Relaxed structures from a DFT study of these cases:
- the Pt-Pt pair (Pt on Ni's site) in NiSi (Pnma); MnP type structure, 96-site supercell
- Pt on Ni's site in NiSi (Pnma); MnP type structure, 96-site supercell

They can include metastable forms, forms that only their symmetry keeps from distorting, and reference structures, such as a clean host or a free molecule. Many lattices were held, and may come from another functional. Learned potentials proposed many of the starting structures, and made any amorphous part.

A supercell with Pt in place of Ni (47 Ni, 1 Pt and 48 Si atoms), relaxed in r2SCAN:
96
Lattice="0 0 -11.1399 0 -10.0301 -5.5699 -10.2255 0 -5.5699" pbc="T T T"
Ni -10.184 -9.193 -21.227
Si -9.318 -9.189 -19.029
Si -9.323 -5.856 -19.034
Ni -7.714 -7.521 -18.442
Ni -5.15 -7.528 -17.763
Si -6.764 -9.181 -17.159
Si -6.754 -5.857 -17.173
Si -3.461 -7.528 -16.25
Si -8.589 -7.524 -16.248
Si -8.59 -4.188 -16.249
Si -8.59 -0.827 -16.249
Ni -10.186 -9.193 -15.659
Ni -5.071 -9.185 -15.658
Ni -10.184 -5.852 -15.657
Ni -5.066 -5.88 -15.663
Ni -10.181 -2.508 -15.661
Ni -7.635 -9.188 -14.973
Ni -2.508 -9.192 -14.974
Ni -7.638 -5.86 -14.977
Ni -2.509 -5.857 -14.979
Ni -7.664 -2.508 -14.973
Si -6.03 -7.529 -14.382
Si -0.912 -7.522 -14.391
Si -6.052 -4.267 -14.33
Si -6.052 -0.748 -14.33
Si -9.323 -9.189 -13.464
Si -4.193 -9.184 -13.468
Si -9.318 -5.856 -13.459
Si -4.191 -5.852 -13.464
Si -9.316 -2.508 -13.455
Si -4.15 -2.508 -13.35
Ni -7.714 -7.525 -12.872
Ni -2.594 -7.517 -12.875
Ni -7.726 -4.19 -12.854
Ni -2.589 -4.192 -12.863
Ni -7.726 -0.825 -12.854
Ni -2.589 -0.823 -12.863
Ni -5.15 -7.517 -12.193
Ni -0.042 -7.52 -12.192
Ni -5.155 -4.2 -12.168
Ni -0.043 -4.179 -12.195
Ni -5.155 -0.815 -12.168
Si -6.754 -9.188 -11.603
Si -1.629 -9.186 -11.619
Si -6.764 -5.864 -11.589
Si -1.637 -5.854 -11.598
Si -6.756 -2.508 -11.611
Si -1.637 -2.508 -11.605
Si -8.589 -7.521 -10.678
Si -3.461 -7.517 -10.68
Si -8.59 -4.181 -10.666
Si -3.467 -4.186 -10.663
Si -8.59 -0.834 -10.666
Si -3.467 -0.829 -10.663
Ni -5.066 -9.165 -10.093
Ni -10.186 -5.852 -10.089
Ni -5.071 -5.86 -10.088
Ni -10.186 -2.508 -10.09
Ni -5.077 -2.508 -10.093
Ni -7.638 -9.185 -9.407
Ni -2.509 -9.188 -9.409
Ni -7.635 -5.857 -9.403
Ni -2.508 -5.853 -9.404
Ni -7.631 -2.508 -9.409
Ni -2.513 -2.508 -9.412
Si -6.03 -7.516 -8.812
Si -0.912 -7.523 -8.821
Si -6.03 -4.186 -8.83
Si -0.906 -4.178 -8.824
Si -6.03 -0.829 -8.83
Si -0.906 -0.837 -8.824
Si -4.191 -9.193 -7.894
Si -4.193 -5.861 -7.898
Si -9.314 -2.508 -7.894
Si -4.2 -2.508 -7.904
Ni -2.594 -7.528 -7.305
Ni -7.721 -4.206 -7.318
Ni -2.589 -4.178 -7.318
Ni -7.721 -0.809 -7.318
Ni -2.589 -0.837 -7.318
Ni -5.151 -4.204 -6.651
Ni -5.151 -0.811 -6.651
Ni -0.042 -7.525 -6.622
Ni -0.039 -4.18 -6.624
Ni -0.039 -0.835 -6.624
Si -6.829 -2.508 -6.111
Si -1.637 -9.191 -6.028
Si -1.629 -5.859 -6.049
Si -1.634 -2.508 -6.042
Si -3.422 -4.222 -5.146
Si -3.422 -0.794 -5.146
Pt -5.095 -2.508 -4.504
Ni -2.496 -2.508 -3.828
Si -0.916 -4.181 -3.252
Si -0.916 -0.834 -3.252
Ni -0.043 -0.836 -1.056

A supercell with Pt in place of Si (48 Ni, 1 Pt and 47 Si atoms), relaxed in r2SCAN:
96
Lattice="0 0 -11.1399 0 -10.0301 -5.5699 -10.2255 0 -5.5699" pbc="T T T"
Ni -10.17 -9.2 -21.215
Si -9.3 -9.199 -19.03
Si -9.327 -5.847 -19.029
Ni -7.72 -7.508 -18.434
Ni -5.159 -7.542 -17.751
Si -6.748 -5.841 -17.165
Si -6.818 -9.14 -17.128
Si -8.59 -4.158 -16.255
Si -8.59 -0.857 -16.255
Si -8.584 -7.493 -16.22
Si -3.475 -7.51 -16.241
Ni -10.179 -9.189 -15.664
Ni -5.087 -9.133 -15.613
Ni -10.17 -5.845 -15.645
Ni -5.076 -5.818 -15.644
Ni -7.641 -9.186 -14.963
Ni -2.514 -9.171 -14.965
Ni -7.611 -5.801 -14.972
Ni -2.513 -5.846 -14.999
Ni -7.62 -2.508 -14.988
Si -6.044 -7.487 -14.374
Si -0.904 -7.52 -14.383
Si -5.923 -4.081 -14.298
Si -5.923 -0.934 -14.298
Si -9.327 -9.198 -13.459
Si -4.203 -9.164 -13.458
Si -9.3 -5.846 -13.46
Si -4.201 -5.83 -13.461
Si -9.312 -2.508 -13.489
Pt -4.261 -2.508 -13.356
Ni -7.72 -7.538 -12.864
Ni -2.593 -7.504 -12.871
Ni -2.524 -4.334 -12.855
Ni -7.724 -4.181 -12.871
Ni -7.724 -0.834 -12.871
Ni -2.524 -0.681 -12.855
Ni -5.159 -7.503 -12.181
Ni -0.03 -7.528 -12.186
Ni -0.031 -4.164 -12.201
Ni -5.274 -4.374 -12.034
Ni -5.274 -0.641 -12.034
Si -1.741 -2.508 -11.709
Si -6.748 -9.204 -11.595
Si -1.639 -9.192 -11.613
Si -6.818 -5.906 -11.558
Si -1.612 -5.887 -11.562
Si -6.699 -2.508 -11.65
Si -3.475 -7.536 -10.671
Si -8.58 -4.173 -10.682
Si -3.479 -4.21 -10.709
Si -8.58 -0.842 -10.682
Si -3.479 -0.805 -10.709
Si -8.584 -7.552 -10.65
Ni -5.076 -9.227 -10.074
Ni -10.179 -5.856 -10.094
Ni -10.16 -2.508 -10.1
Ni -5.075 -2.508 -10.082
Ni -0.007 -2.508 -10.123
Ni -5.087 -5.913 -10.043
Ni -7.611 -9.245 -9.402
Ni -2.513 -9.199 -9.429
Ni -7.641 -5.859 -9.393
Ni -2.514 -5.874 -9.395
Ni -7.621 -2.508 -9.413
Ni -2.537 -2.508 -9.447
Si -6.044 -7.559 -8.804
Si -0.904 -7.525 -8.813
Si -6.025 -4.192 -8.837
Si -0.927 -4.172 -8.838
Si -6.025 -0.823 -8.837
Si -0.927 -0.843 -8.838
Si -4.201 -9.215 -7.891
Si -4.203 -5.881 -7.888
Si -9.3 -2.508 -7.901
Si -4.192 -2.508 -7.896
Ni -2.593 -7.541 -7.301
Ni -7.712 -4.191 -7.317
Ni -2.597 -4.195 -7.325
Ni -7.712 -0.824 -7.317
Ni -2.597 -0.82 -7.325
Ni -5.15 -4.197 -6.65
Ni -5.15 -0.818 -6.65
Ni -0.03 -7.517 -6.617
Ni -0.038 -4.176 -6.638
Ni -0.038 -0.839 -6.638
Si -6.771 -2.508 -6.073
Si -1.626 -2.508 -6.074
Si -1.612 -9.158 -5.992
Si -1.639 -5.853 -6.043
Si -3.474 -4.163 -5.122
Si -3.474 -0.852 -5.122
Ni -5.096 -2.508 -4.655
Ni -2.44 -2.508 -3.945
Si -0.906 -4.179 -3.263
Si -0.906 -0.836 -3.263
Ni -0.031 -0.851 -1.061

A supercell with interstitial Pt (48 Ni, 1 Pt and 48 Si atoms), relaxed in r2SCAN:
97
Lattice="0 0 -11.1399 0 -10.0301 -5.5699 -10.2255 0 -5.5699" pbc="T T T"
Ni -10.164 -9.194 -21.249
Si -9.291 -5.806 -19.069
Si -9.3 -9.194 -19.027
Ni -7.727 -7.498 -18.436
Ni -10.207 -7.421 -17.785
Ni -5.169 -7.48 -17.736
Si -6.79 -9.194 -17.216
Si -6.768 -5.824 -17.172
Si -3.457 -7.494 -16.261
Si -8.567 -7.513 -16.239
Si -8.585 -4.198 -16.245
Si -8.575 -0.841 -16.242
Ni -5.102 -9.194 -15.757
Ni -5.076 -5.826 -15.679
Ni -10.161 -2.524 -15.692
Ni -10.166 -9.194 -15.633
Ni -10.17 -5.855 -15.641
Ni -2.483 -9.194 -15.067
Ni -7.642 -9.194 -14.995
Ni -7.638 -5.858 -14.967
Ni -2.497 -5.813 -15.023
Ni -7.631 -2.53 -14.981
Si -0.87 -7.505 -14.459
Si -6.045 -7.507 -14.425
Si -6.052 -4.229 -14.348
Si -6.047 -0.907 -14.349
Si -4.271 -9.194 -13.723
Si -4.195 -5.84 -13.513
Si -9.291 -2.552 -13.499
Si -9.302 -9.194 -13.443
Si -9.317 -5.858 -13.447
Si -4.206 -2.56 -13.421
Ni -2.504 -7.349 -13.022
Ni -7.713 -7.541 -12.871
Ni -7.727 -4.199 -12.867
Ni -2.584 -4.223 -12.876
Ni -7.727 -0.86 -12.866
Ni -2.605 -0.881 -12.873
Ni -5.216 -7.407 -12.227
Ni -5.167 -4.218 -12.181
Ni -0.037 -4.197 -12.187
Ni -10.207 -0.937 -12.215
Ni -5.169 -0.879 -12.166
Si -1.247 -9.194 -11.864
Si -6.748 -9.194 -11.582
Pt -3.477 -9.194 -11.621
Si -6.792 -5.851 -11.598
Si -1.645 -5.86 -11.557
Si -6.768 -2.534 -11.602
Si -1.626 -2.536 -11.627
Si -8.575 -7.517 -10.672
Si -8.585 -4.161 -10.675
Si -3.462 -4.178 -10.703
Si -3.457 -0.864 -10.691
Si -8.567 -0.846 -10.669
Si -3.639 -7.327 -10.35
Ni -10.161 -5.834 -10.122
Ni -5.14 -5.739 -10.054
Ni -10.17 -2.504 -10.072
Ni -5.076 -2.533 -10.109
Ni -5.216 -9.194 -9.882
Ni -2.497 -2.545 -9.453
Ni -7.645 -9.194 -9.4
Ni -7.631 -5.828 -9.411
Ni -7.638 -2.501 -9.397
Ni -2.48 -5.761 -9.345
Ni -2.513 -9.194 -9.228
Si -6.045 -0.852 -8.855
Si -0.87 -0.854 -8.889
Si -6.047 -7.451 -8.779
Si -0.92 -7.527 -8.813
Si -0.875 -4.159 -8.811
Si -6.052 -4.13 -8.778
Si -4.206 -5.798 -7.851
Si -9.317 -2.501 -7.878
Si -4.195 -2.518 -7.943
Si -4.217 -9.194 -7.784
Ni -2.504 -1.01 -7.452
Ni -2.605 -7.477 -7.303
Ni -7.727 -4.159 -7.297
Ni -2.584 -4.135 -7.306
Ni -7.713 -0.818 -7.301
Ni -5.216 -0.951 -6.657
Ni -0.035 -7.521 -6.618
Ni -0.037 -4.161 -6.617
Ni -5.167 -4.141 -6.611
Si -1.632 -9.194 -6.095
Si -1.626 -5.823 -6.057
Si -6.792 -2.508 -6.028
Si -1.645 -2.499 -5.987
Si -3.462 -4.18 -5.133
Si -3.639 -1.031 -4.78
Ni -5.14 -2.619 -4.484
Ni -2.48 -2.598 -3.775
Si -0.875 -4.199 -3.241
Si -0.92 -0.832 -3.243
Ni -0.035 -0.838 -1.049

A supercell with interstitial Pt (48 Ni, 1 Pt and 48 Si atoms), relaxed in r2SCAN:
97
Lattice="0 0 -11.1399 0 -10.0301 -5.5699 -10.2255 0 -5.5699" pbc="T T T"
Ni -10.209 -9.183 -21.257
Si -9.344 -9.169 -19.064
Si -9.339 -5.851 -19.052
Ni -7.73 -7.515 -18.466
Ni -5.166 -7.517 -17.781
Si -6.771 -9.18 -17.208
Si -6.775 -5.868 -17.163
Si -8.61 -7.5 -16.286
Si -3.469 -7.513 -16.271
Si -8.619 -4.196 -16.233
Si -8.619 -0.819 -16.233
Ni -10.21 -9.176 -15.673
Ni -5.063 -9.139 -15.719
Ni -10.209 -5.862 -15.687
Ni -5.078 -5.87 -15.664
Ni -10.213 -2.508 -15.666
Ni -2.521 -9.188 -15.007
Ni -7.669 -9.136 -15.008
Ni -7.647 -5.87 -14.984
Ni -2.523 -5.863 -14.981
Ni -7.668 -2.508 -14.935
Si -6.037 -7.511 -14.397
Si -0.933 -7.528 -14.403
Si -6.032 -4.199 -14.411
Si -6.032 -0.816 -14.411
Si -9.339 -9.194 -13.482
Si -4.19 -9.172 -13.489
Si -9.344 -5.876 -13.494
Si -4.206 -5.863 -13.479
Si -4.206 -2.508 -13.452
Si -9.353 -2.508 -13.449
Ni -7.73 -7.53 -12.896
Ni -2.611 -7.522 -12.894
Ni -7.736 -4.213 -12.929
Ni -2.619 -4.18 -12.888
Ni -7.736 -0.802 -12.929
Ni -2.619 -0.835 -12.888
Ni -5.166 -7.528 -12.211
Ni -0.064 -7.508 -12.213
Ni -5.165 -4.211 -12.216
Ni -0.073 -4.199 -12.197
Ni -5.165 -0.804 -12.216
Si -6.712 -2.508 -11.773
Si -6.775 -9.178 -11.593
Si -1.651 -9.158 -11.602
Si -6.771 -5.866 -11.639
Si -1.674 -5.85 -11.624
Si -1.657 -2.508 -11.633
Si -8.644 -4.298 -10.782
Si -8.644 -0.717 -10.782
Si -8.61 -7.545 -10.716
Si -3.469 -7.532 -10.701
Si -3.501 -4.171 -10.686
Si -3.501 -0.844 -10.686
Ni -5.078 -9.175 -10.094
Ni -10.21 -5.869 -10.103
Ni -5.063 -5.907 -10.149
Ni -5.085 -2.508 -10.147
Pt -7.765 -2.508 -9.554
Ni -7.647 -9.175 -9.414
Ni -2.523 -9.182 -9.411
Ni -7.669 -5.909 -9.438
Ni -2.521 -5.857 -9.437
Ni -2.511 -2.508 -9.443
Si -6.045 -4.398 -8.862
Si -0.922 -4.195 -8.858
Si -0.922 -0.82 -8.858
Si -6.045 -0.617 -8.862
Si -6.037 -7.534 -8.827
Si -0.933 -7.517 -8.834
Si -4.206 -9.182 -7.909
Si -4.19 -5.873 -7.919
Si -9.422 -2.508 -7.854
Ni -6.05 -2.508 -7.844
Si -3.942 -2.508 -7.751
Ni -2.611 -7.523 -7.324
Ni -7.763 -4.233 -7.282
Ni -2.573 -4.248 -7.315
Ni -7.763 -0.782 -7.282
Ni -2.573 -0.767 -7.315
Ni -0.091 -4.202 -6.667
Ni -0.091 -0.813 -6.667
Ni -0.064 -7.537 -6.643
Ni -5.122 -4.294 -6.565
Ni -5.122 -0.721 -6.565
Si -1.674 -9.195 -6.054
Si -1.677 -2.508 -6.078
Si -1.651 -5.888 -6.032
Si -6.836 -2.508 -5.869
Si -3.464 -4.196 -5.098
Si -3.464 -0.819 -5.098
Ni -0.055 -2.508 -4.552
Ni -5.068 -2.508 -4.491
Ni -2.532 -2.508 -3.855
Si -0.945 -4.194 -3.268
Si -0.945 -0.821 -3.268
Ni -0.073 -0.816 -1.057

A supercell with Pt in place of Ni and Pt in place of Ni (46 Ni, 2 Pt and 48 Si atoms), relaxed in r2SCAN:
96
Lattice="0 0 -11.1399 0 -10.0301 -5.5699 -10.2255 0 -5.5699" pbc="T T T"
Ni -10.186 -9.191 -21.226
Si -9.325 -9.191 -19.023
Si -9.323 -5.852 -19.031
Ni -7.721 -7.517 -18.446
Ni -5.152 -7.517 -17.764
Si -6.769 -9.175 -17.175
Si -6.764 -5.861 -17.169
Si -8.593 -7.522 -16.255
Si -3.452 -7.514 -16.267
Si -8.602 -4.196 -16.235
Si -8.599 -0.827 -16.242
Ni -10.184 -9.194 -15.656
Ni -5.069 -9.16 -15.688
Ni -10.183 -5.856 -15.657
Ni -5.07 -5.882 -15.662
Ni -10.184 -2.508 -15.659
Ni -7.644 -9.175 -14.983
Ni -2.488 -9.18 -14.993
Ni -7.643 -5.865 -14.974
Ni -2.505 -5.856 -14.98
Ni -7.672 -2.506 -14.961
Si -6.04 -7.526 -14.381
Si -0.903 -7.516 -14.391
Si -6.059 -4.287 -14.313
Si -6.048 -0.752 -14.323
Si -9.32 -9.189 -13.461
Si -4.167 -9.086 -13.536
Si -9.323 -5.858 -13.458
Si -4.186 -5.848 -13.468
Si -9.324 -2.507 -13.451
Si -4.147 -2.517 -13.331
Ni -7.721 -7.517 -12.87
Ni -2.583 -7.508 -12.875
Ni -7.738 -4.194 -12.856
Ni -2.582 -4.198 -12.867
Ni -7.727 -0.827 -12.852
Ni -2.589 -0.823 -12.862
Ni -5.156 -7.491 -12.188
Ni -0.043 -7.517 -12.193
Ni -5.157 -4.214 -12.162
Ni -0.042 -4.179 -12.194
Ni -5.151 -0.815 -12.163
Si -1.623 -9.178 -11.615
Si -6.807 -9.146 -11.562
Si -6.774 -5.859 -11.583
Si -1.632 -5.852 -11.595
Si -6.759 -2.516 -11.624
Si -1.632 -2.509 -11.613
Si -8.602 -7.512 -10.662
Si -3.462 -7.513 -10.681
Si -8.594 -4.184 -10.67
Si -3.456 -4.199 -10.675
Si -8.593 -0.835 -10.666
Si -3.466 -0.828 -10.655
Ni -5.071 -9.142 -10.07
Ni -5.073 -5.856 -10.086
Ni -10.185 -5.848 -10.089
Ni -10.183 -2.507 -10.086
Ni -5.074 -2.528 -10.117
Ni -7.645 -9.189 -9.393
Ni -2.501 -9.169 -9.396
Ni -2.505 -5.857 -9.403
Ni -7.636 -5.849 -9.398
Ni -7.636 -2.52 -9.418
Ni -2.498 -2.516 -9.428
Si -6.079 -0.827 -8.949
Si -6.035 -7.506 -8.806
Si -0.903 -7.522 -8.818
Si -6.034 -4.186 -8.823
Si -0.9 -4.183 -8.826
Si -0.901 -0.837 -8.829
Si -4.177 -2.591 -7.957
Si -4.192 -9.188 -7.886
Si -4.19 -5.867 -7.904
Si -9.311 -2.509 -7.892
Ni -2.589 -7.524 -7.312
Ni -7.724 -4.205 -7.314
Ni -2.58 -4.185 -7.317
Ni -7.738 -0.815 -7.326
Ni -2.554 -0.838 -7.319
Pt -5.13 -0.797 -6.675
Ni -0.041 -7.525 -6.621
Ni -5.155 -4.231 -6.64
Ni -0.04 -4.182 -6.624
Ni -0.042 -0.836 -6.621
Si -6.87 -2.537 -6.063
Si -1.631 -9.19 -6.04
Si -1.623 -5.862 -6.048
Si -1.627 -2.517 -6.038
Si -3.418 -4.228 -5.147
Si -3.355 -0.806 -5.077
Pt -5.096 -2.547 -4.465
Ni -2.488 -2.529 -3.814
Si -0.906 -4.184 -3.249
Si -0.914 -0.835 -3.248
Ni -0.042 -0.836 -1.054

A supercell with Pt in place of Ni and Pt in place of Ni (46 Ni, 2 Pt and 48 Si atoms), relaxed in r2SCAN:
96
Lattice="0 0 -11.1399 0 -10.0301 -5.5699 -10.2255 0 -5.5699" pbc="T T T"
Ni -10.192 -9.183 -21.227
Si -9.315 -9.183 -19.031
Si -9.328 -5.866 -19.047
Ni -7.708 -7.516 -18.441
Ni -5.149 -7.524 -17.762
Si -6.759 -9.175 -17.155
Si -6.745 -5.856 -17.171
Si -8.588 -7.53 -16.253
Si -3.463 -7.525 -16.25
Si -8.613 -4.271 -16.307
Ni -10.19 -9.186 -15.663
Ni -5.065 -9.182 -15.663
Ni -10.192 -5.862 -15.657
Ni -5.062 -5.878 -15.661
Ni -7.631 -9.18 -14.971
Ni -2.51 -9.185 -14.973
Ni -7.63 -5.883 -14.972
Ni -2.511 -5.859 -14.977
Pt -7.705 -2.508 -14.976
Si -6.021 -7.532 -14.38
Si -0.916 -7.519 -14.386
Si -6.015 -4.291 -14.302
Si -6.015 -0.724 -14.302
Si -9.328 -9.179 -13.477
Si -4.192 -9.181 -13.472
Si -9.315 -5.863 -13.461
Si -4.181 -5.857 -13.452
Si -9.403 -2.508 -13.374
Si -4.143 -2.508 -13.348
Ni -7.708 -7.529 -12.871
Ni -2.597 -7.518 -12.876
Ni -2.588 -4.195 -12.862
Ni -2.588 -0.82 -12.862
Ni -7.723 -4.209 -12.829
Ni -7.723 -0.806 -12.829
Ni -5.149 -7.521 -12.192
Ni -0.043 -7.52 -12.192
Ni -5.149 -4.195 -12.158
Ni -0.059 -4.19 -12.212
Ni -5.149 -0.82 -12.158
Si -6.745 -9.189 -11.601
Si -1.638 -9.176 -11.615
Si -6.759 -5.87 -11.585
Si -1.645 -5.859 -11.598
Si -6.759 -2.508 -11.595
Si -1.647 -2.508 -11.615
Si -8.588 -7.516 -10.683
Si -3.463 -7.52 -10.68
Si -8.591 -4.187 -10.655
Si -3.461 -4.187 -10.659
Si -8.591 -0.828 -10.655
Si -3.461 -0.828 -10.659
Ni -5.062 -9.167 -10.092
Ni -10.19 -5.859 -10.093
Ni -5.065 -5.863 -10.093
Ni -10.188 -2.508 -10.086
Ni -5.074 -2.508 -10.09
Ni -0.009 -2.508 -10.094
Ni -7.63 -9.162 -9.402
Ni -2.511 -9.186 -9.407
Ni -7.631 -5.865 -9.401
Ni -2.51 -5.86 -9.403
Ni -7.634 -2.508 -9.401
Ni -2.512 -2.508 -9.41
Si -6.021 -7.514 -8.81
Si -0.916 -7.526 -8.817
Si -6.024 -4.191 -8.84
Si -0.918 -4.192 -8.822
Si -6.024 -0.824 -8.84
Si -0.918 -0.823 -8.822
Si -4.181 -9.188 -7.882
Si -4.192 -5.864 -7.902
Si -9.315 -2.508 -7.885
Si -4.193 -2.508 -7.906
Ni -2.597 -7.527 -7.306
Ni -7.72 -4.22 -7.336
Ni -2.593 -4.182 -7.313
Ni -7.72 -0.795 -7.336
Ni -2.593 -0.833 -7.313
Ni -5.143 -4.21 -6.657
Ni -5.143 -0.805 -6.657
Ni -0.043 -7.525 -6.622
Ni -0.05 -4.211 -6.608
Ni -0.05 -0.804 -6.608
Si -6.77 -2.508 -6.2
Si -1.645 -9.186 -6.028
Si -1.638 -5.869 -6.045
Si -1.633 -2.508 -6.042
Si -8.613 -0.744 -5.167
Si -3.417 -4.225 -5.145
Si -3.417 -0.79 -5.145
Pt -5.055 -2.508 -4.515
Ni -2.487 -2.508 -3.826
Si -0.92 -4.185 -3.26
Si -0.92 -0.83 -3.26
Ni -0.059 -0.825 -1.072

A supercell with Pt in place of Ni and Pt in place of Ni (46 Ni, 2 Pt and 48 Si atoms), relaxed in r2SCAN:
96
Lattice="0 0 -11.1399 0 -10.0301 -5.5699 -10.2255 0 -5.5699" pbc="T T T"
Ni -10.185 -9.192 -21.228
Si -9.329 -9.195 -19.032
Si -9.324 -5.856 -19.036
Ni -7.723 -7.549 -18.457
Ni -5.146 -7.554 -17.794
Si -6.763 -9.189 -17.158
Si -6.827 -5.859 -17.249
Si -3.411 -7.571 -16.293
Si -8.596 -4.179 -16.253
Si -8.594 -7.531 -16.249
Si -8.594 -0.827 -16.249
Ni -10.185 -9.196 -15.658
Ni -5.064 -9.213 -15.667
Ni -10.18 -5.852 -15.661
Ni -10.18 -2.506 -15.661
Pt -5.09 -5.884 -15.649
Ni -7.645 -9.198 -14.973
Ni -2.501 -9.197 -14.978
Ni -7.669 -5.854 -14.971
Ni -2.492 -5.856 -14.969
Ni -7.669 -2.505 -14.971
Si -0.913 -7.522 -14.393
Si -6.056 -7.62 -14.322
Si -6.078 -4.179 -14.277
Si -6.056 -0.739 -14.322
Si -9.329 -9.194 -13.462
Si -4.184 -9.184 -13.473
Si -9.322 -5.854 -13.454
Si -9.322 -2.504 -13.454
Si -4.146 -5.849 -13.355
Si -4.146 -2.509 -13.355
Ni -7.731 -7.533 -12.854
Ni -2.586 -7.529 -12.868
Ni -2.58 -4.179 -12.854
Ni -7.731 -0.825 -12.854
Ni -2.586 -0.829 -12.868
Ni -7.746 -4.179 -12.834
Ni -5.152 -7.536 -12.171
Ni -0.043 -7.52 -12.195
Ni -0.045 -4.179 -12.198
Ni -5.152 -0.822 -12.171
Ni -5.158 -4.179 -12.148
Si -6.763 -9.199 -11.588
Si -1.622 -9.188 -11.615
Si -6.767 -5.863 -11.596
Si -1.633 -5.854 -11.599
Si -6.767 -2.495 -11.596
Si -1.633 -2.505 -11.599
Si -8.595 -7.521 -10.668
Si -3.457 -7.524 -10.669
Si -8.596 -4.179 -10.655
Si -3.463 -4.179 -10.651
Si -8.595 -0.837 -10.668
Si -3.457 -0.835 -10.669
Ni -5.064 -9.175 -10.097
Ni -10.188 -5.851 -10.09
Ni -5.074 -5.86 -10.096
Ni -10.188 -2.507 -10.09
Ni -5.074 -2.499 -10.096
Ni -7.645 -9.191 -9.403
Ni -2.501 -9.192 -9.408
Ni -7.635 -5.856 -9.403
Ni -2.506 -5.855 -9.408
Ni -7.635 -2.503 -9.403
Ni -2.506 -2.504 -9.408
Si -6.031 -7.523 -8.824
Si -0.903 -7.523 -8.826
Si -6.029 -4.179 -8.84
Si -0.9 -4.179 -8.828
Si -6.031 -0.836 -8.824
Si -0.903 -0.836 -8.826
Si -4.184 -9.205 -7.903
Si -4.195 -5.86 -7.911
Si -9.324 -2.503 -7.896
Si -4.195 -2.498 -7.911
Ni -2.586 -7.527 -7.322
Ni -7.73 -4.179 -7.332
Ni -2.584 -4.179 -7.329
Ni -7.723 -0.809 -7.317
Ni -2.586 -0.832 -7.322
Ni -5.147 -4.179 -6.674
Ni -5.146 -0.805 -6.654
Ni -0.04 -7.524 -6.624
Ni -0.04 -4.179 -6.624
Ni -0.04 -0.834 -6.624
Si -1.624 -5.859 -6.054
Si -6.827 -2.5 -6.109
Si -1.624 -2.5 -6.054
Si -1.622 -9.2 -6.045
Si -3.381 -4.179 -5.171
Si -3.411 -0.788 -5.153
Pt -5.09 -2.475 -4.51
Ni -2.492 -2.503 -3.829
Si -0.918 -4.179 -3.253
Si -0.913 -0.836 -3.253
Ni -0.043 -0.839 -1.055

A supercell with Pt in place of Ni and Pt in place of Ni (46 Ni, 2 Pt and 48 Si atoms), relaxed in r2SCAN:
96
Lattice="0 0 -11.1399 0 -10.0301 -5.5699 -10.2255 0 -5.5699" pbc="T T T"
Ni -10.182 -9.191 -21.225
Si -9.317 -9.188 -19.026
Si -9.324 -5.857 -19.032
Ni -7.72 -7.515 -18.44
Ni -5.156 -7.502 -17.758
Si -6.763 -5.852 -17.166
Si -6.812 -9.139 -17.12
Si -3.462 -7.521 -16.253
Si -8.593 -4.19 -16.254
Si -8.602 -7.516 -16.232
Si -8.594 -0.826 -16.249
Ni -10.188 -9.194 -15.657
Ni -10.182 -5.851 -15.656
Ni -5.07 -5.872 -15.661
Ni -10.178 -2.507 -15.658
Ni -5.075 -9.156 -15.629
Ni -7.642 -9.189 -14.957
Ni -2.498 -9.164 -14.96
Ni -7.64 -5.852 -14.973
Ni -2.506 -5.859 -14.98
Ni -7.668 -2.518 -14.98
Si -6.036 -7.516 -14.374
Si -0.901 -7.516 -14.388
Si -6.111 -0.748 -14.442
Si -6.057 -4.264 -14.324
Si -9.33 -9.191 -13.459
Si -4.192 -9.176 -13.457
Si -9.32 -5.853 -13.457
Si -4.188 -5.857 -13.471
Si -9.313 -2.508 -13.454
Si -4.114 -2.595 -13.408
Ni -7.722 -7.519 -12.876
Ni -2.589 -7.512 -12.88
Ni -7.733 -4.194 -12.851
Ni -2.574 -4.208 -12.861
Ni -7.744 -0.825 -12.862
Ni -2.558 -0.825 -12.869
Ni -5.152 -7.506 -12.191
Ni -0.041 -7.52 -12.19
Ni -5.159 -4.226 -12.163
Ni -0.043 -4.182 -12.195
Pt -5.135 -0.819 -12.185
Si -6.757 -9.181 -11.617
Si -1.623 -9.185 -11.629
Si -6.773 -5.868 -11.585
Si -1.631 -5.859 -11.593
Si -6.806 -2.55 -11.567
Si -1.632 -2.517 -11.601
Si -8.595 -7.514 -10.686
Si -3.452 -7.506 -10.695
Si -8.602 -4.188 -10.651
Si -3.468 -4.193 -10.662
Si -8.597 -0.834 -10.657
Si -3.394 -0.83 -10.587
Ni -5.067 -9.148 -10.117
Ni -10.185 -5.854 -10.089
Ni -5.073 -5.868 -10.089
Ni -10.19 -2.508 -10.087
Ni -5.08 -2.531 -10.065
Ni -7.651 -9.165 -9.419
Ni -2.492 -9.18 -9.428
Ni -7.637 -5.861 -9.4
Ni -2.504 -5.854 -9.404
Ni -7.637 -2.507 -9.391
Ni -2.502 -2.534 -9.397
Si -6.037 -7.516 -8.809
Si -0.905 -7.521 -8.822
Si -6.034 -4.197 -8.823
Si -0.895 -4.182 -8.821
Si -6.027 -0.828 -8.816
Si -0.903 -0.836 -8.822
Si -4.168 -9.109 -7.956
Si -4.19 -5.858 -7.906
Si -9.322 -2.507 -7.888
Si -4.198 -2.516 -7.894
Ni -2.585 -7.521 -7.307
Ni -7.727 -4.209 -7.319
Ni -2.584 -4.184 -7.322
Ni -7.723 -0.81 -7.313
Ni -2.588 -0.837 -7.319
Ni -5.151 -4.217 -6.651
Ni -0.044 -7.523 -6.624
Ni -0.037 -4.179 -6.622
Ni -5.146 -0.813 -6.645
Ni -0.036 -0.836 -6.622
Si -6.831 -2.514 -6.122
Si -1.629 -2.509 -6.053
Si -1.632 -9.184 -6.026
Si -1.623 -5.858 -6.048
Si -3.414 -4.234 -5.159
Si -3.419 -0.794 -5.142
Pt -5.091 -2.524 -4.525
Ni -2.482 -2.518 -3.847
Si -0.908 -4.186 -3.253
Si -0.912 -0.835 -3.256
Ni -0.047 -0.836 -1.052
